Relaxed surfaces of Ni5F8O (P-1)

Miller indices refer to the conventional cell with roughly a = 5.6 Å, b = 7.3 Å, c = 9.0 Å, alpha = 98.2°, beta = 110.7°, gamma = 108.8°. A slab's termination, or an adsorbate's site, needn't be the most stable one. Unless it was free, the lattice is the bulk crystal's, which may come from another functional.

A (10-2) slab with CO added as an adsorbate (1 C, 32 F, 20 Ni and 5 O atoms), relaxed in r2SCAN with the first 31 atoms held:
58
Lattice="7.2445 0 0 2.3439 10.515 0 0 0 22.2586" pbc="T T F"
F 6.187 3.135 5.737
F 7.326 5.827 6.359
F 5.127 10.333 6.541
Ni 5.671 1.67 6.821
F 3.58 2.52 6.828
Ni 1.844 1.42 6.867
F 8.507 8.588 6.862
F 4.643 5.274 7.173
O 7.335 0.836 7.306
Ni 6.491 4.343 7.273
Ni 2.937 4.342 7.428
F 1.203 3.392 7.461
F 2.379 6.181 7.817
Ni 7.759 7.063 7.787
F 5.912 7.906 7.819
Ni 4.157 7.053 7.925
F 4.822 0.249 8.258
Ni 9.029 9.76 8.296
O 5.858 2.831 8.4
F 3.59 8.872 8.386
Ni 5.394 9.754 8.391
F 2.355 1.189 8.857
Ni 7.542 2.022 8.906
F 7.021 5.5 8.882
Ni 4.205 2.106 9.027
F 3.337 3.886 9.293
F 8.215 8.225 9.426
F 4.374 6.626 9.799
F 7.018 0.434 9.959
F 5.522 9.35 10.333
F 0.811 3.174 10.465
Ni 7.202 4.958 10.734
F 4.375 1.552 10.873
Ni 3.805 5.051 10.866
F 1.806 5.868 10.931
O 5.515 4.239 11.334
Ni 8.368 7.796 11.365
F 2.913 8.705 11.372
F 6.577 6.813 11.495
Ni 4.714 7.815 11.452
Ni 7.233 0.004 11.831
F 1.769 0.875 11.95
F 7.829 9.654 11.938
Ni 5.985 10.508 11.973
Ni 1.206 2.716 12.32
F 2.942 3.657 12.285
Ni 4.894 2.727 12.465
O 4.059 6.238 12.451
F 6.742 1.788 12.582
F 7.78 4.535 12.889
Ni 5.731 5.399 12.901
F 5.236 8.981 12.898
Ni 2.356 5.619 13.097
F 8.614 7.243 13.22
F 4.076 1.239 13.398
F 5.172 3.957 14.016
C 2.766 5.32 14.922
O 3.061 5.261 16.006

A (10-2) slab with CO added as an adsorbate (1 C, 32 F, 20 Ni and 5 O atoms), relaxed in r2SCAN with the first 31 atoms held:
58
Lattice="7.2445 0 0 2.3439 10.515 0 0 0 22.2586" pbc="T T F"
F 6.187 3.135 5.737
F 7.326 5.827 6.359
F 5.127 10.333 6.541
Ni 5.671 1.67 6.821
F 3.58 2.52 6.828
Ni 1.844 1.42 6.867
F 8.507 8.588 6.862
F 4.643 5.274 7.173
O 7.335 0.836 7.306
Ni 6.491 4.343 7.273
Ni 2.937 4.342 7.428
F 1.203 3.392 7.461
F 2.379 6.181 7.817
Ni 7.759 7.063 7.787
F 5.912 7.906 7.819
Ni 4.157 7.053 7.925
F 4.822 0.249 8.258
Ni 9.029 9.76 8.296
O 5.858 2.831 8.4
F 3.59 8.872 8.386
Ni 5.394 9.754 8.391
F 2.355 1.189 8.857
Ni 7.542 2.022 8.906
F 7.021 5.5 8.882
Ni 4.205 2.106 9.027
F 3.337 3.886 9.293
F 8.215 8.225 9.426
F 4.374 6.626 9.799
F 7.018 0.434 9.959
F 5.522 9.35 10.333
F 0.811 3.174 10.465
Ni 7.174 4.96 10.74
F 4.384 1.562 10.875
Ni 3.865 5.036 10.862
F 1.782 5.863 10.895
F 6.578 6.834 11.436
Ni 8.347 7.816 11.358
F 2.907 8.699 11.379
O 5.549 4.276 11.452
Ni 4.714 7.806 11.453
Ni 7.237 0.003 11.832
F 1.776 0.861 11.933
F 7.829 9.663 11.942
Ni 5.986 10.506 11.966
Ni 1.224 2.702 12.323
F 2.959 3.651 12.273
O 4.034 6.226 12.439
Ni 4.903 2.716 12.498
F 6.756 1.778 12.591
Ni 2.295 5.617 12.874
F 5.254 8.966 12.9
F 7.855 4.496 12.961
Ni 5.725 5.444 13.047
F 8.603 7.228 13.216
F 4.071 1.217 13.398
F 5.141 3.898 14.042
C 6.116 6.619 14.504
O 6.268 7.271 15.408

A (10-2) slab with CO added as an adsorbate (1 C, 32 F, 20 Ni and 5 O atoms), relaxed in r2SCAN with the first 31 atoms held:
58
Lattice="7.2445 0 0 2.3439 10.515 0 0 0 22.2586" pbc="T T F"
F 6.187 3.135 5.737
F 7.326 5.827 6.359
F 5.127 10.333 6.541
Ni 5.671 1.67 6.821
F 3.58 2.52 6.828
Ni 1.844 1.42 6.867
F 8.507 8.588 6.862
F 4.643 5.274 7.173
O 7.335 0.836 7.306
Ni 6.491 4.343 7.273
Ni 2.937 4.342 7.428
F 1.203 3.392 7.461
F 2.379 6.181 7.817
Ni 7.759 7.063 7.787
F 5.912 7.906 7.819
Ni 4.157 7.053 7.925
F 4.822 0.249 8.258
Ni 9.029 9.76 8.296
O 5.858 2.831 8.4
F 3.59 8.872 8.386
Ni 5.394 9.754 8.391
F 2.355 1.189 8.857
Ni 7.542 2.022 8.906
F 7.021 5.5 8.882
Ni 4.205 2.106 9.027
F 3.337 3.886 9.293
F 8.215 8.225 9.426
F 4.374 6.626 9.799
F 7.018 0.434 9.959
F 5.522 9.35 10.333
F 0.811 3.174 10.465
Ni 7.177 4.956 10.732
F 4.378 1.557 10.873
Ni 3.863 5.033 10.856
F 1.783 5.866 10.9
O 5.543 4.238 11.394
Ni 8.353 7.817 11.361
F 2.91 8.703 11.368
F 6.58 6.82 11.495
Ni 4.713 7.805 11.461
Ni 7.239 0.004 11.831
F 1.773 0.874 11.935
F 7.829 9.661 11.944
Ni 5.982 10.509 11.963
Ni 1.213 2.714 12.33
F 2.948 3.657 12.289
O 4.051 6.218 12.444
Ni 4.901 2.711 12.492
F 6.754 1.777 12.591
Ni 2.304 5.623 12.879
F 5.236 8.983 12.901
F 7.832 4.522 12.966
Ni 5.724 5.39 12.99
F 8.641 7.25 13.217
F 4.069 1.215 13.398
F 5.177 3.889 14.038
O 6.129 6.701 14.616
C 6.421 7.631 15.195

A (10-2) slab (32 F, 20 Ni and 4 O atoms), relaxed in r2SCAN with the first 31 atoms held:
56
Lattice="7.2445 0 0 2.3439 10.515 0 0 0 22.2586" pbc="T T F"
F 6.187 3.135 5.737
F 7.326 5.827 6.359
F 5.127 10.333 6.541
Ni 5.671 1.67 6.821
F 3.58 2.52 6.828
Ni 1.844 1.42 6.867
F 8.507 8.588 6.862
F 4.643 5.274 7.173
O 7.335 0.836 7.306
Ni 6.491 4.343 7.273
Ni 2.937 4.342 7.428
F 1.203 3.392 7.461
F 2.379 6.181 7.817
Ni 7.759 7.063 7.787
F 5.912 7.906 7.819
Ni 4.157 7.053 7.925
F 4.822 0.249 8.258
Ni 9.029 9.76 8.296
O 5.858 2.831 8.4
F 3.59 8.872 8.386
Ni 5.394 9.754 8.391
F 2.355 1.189 8.857
Ni 7.542 2.022 8.906
F 7.021 5.5 8.882
Ni 4.205 2.106 9.027
F 3.337 3.886 9.293
F 8.215 8.225 9.426
F 4.374 6.626 9.799
F 7.018 0.434 9.959
F 5.522 9.35 10.333
F 0.811 3.174 10.465
Ni 7.188 4.955 10.73
F 4.372 1.561 10.875
Ni 3.852 5.038 10.853
F 1.791 5.87 10.904
O 5.536 4.229 11.359
Ni 8.342 7.823 11.368
F 2.902 8.704 11.373
F 6.572 6.811 11.499
Ni 4.708 7.815 11.463
Ni 7.237 0.008 11.834
F 1.77 0.881 11.939
F 7.825 9.671 11.941
Ni 5.979 10.513 11.972
Ni 1.211 2.72 12.331
F 2.946 3.67 12.298
Ni 4.901 2.717 12.485
O 4.06 6.225 12.452
F 6.75 1.787 12.586
F 7.816 4.54 12.936
Ni 5.723 5.389 12.938
Ni 2.306 5.64 12.893
F 5.232 8.988 12.897
F 8.611 7.242 13.216
F 4.068 1.233 13.399
F 5.208 3.923 14.021
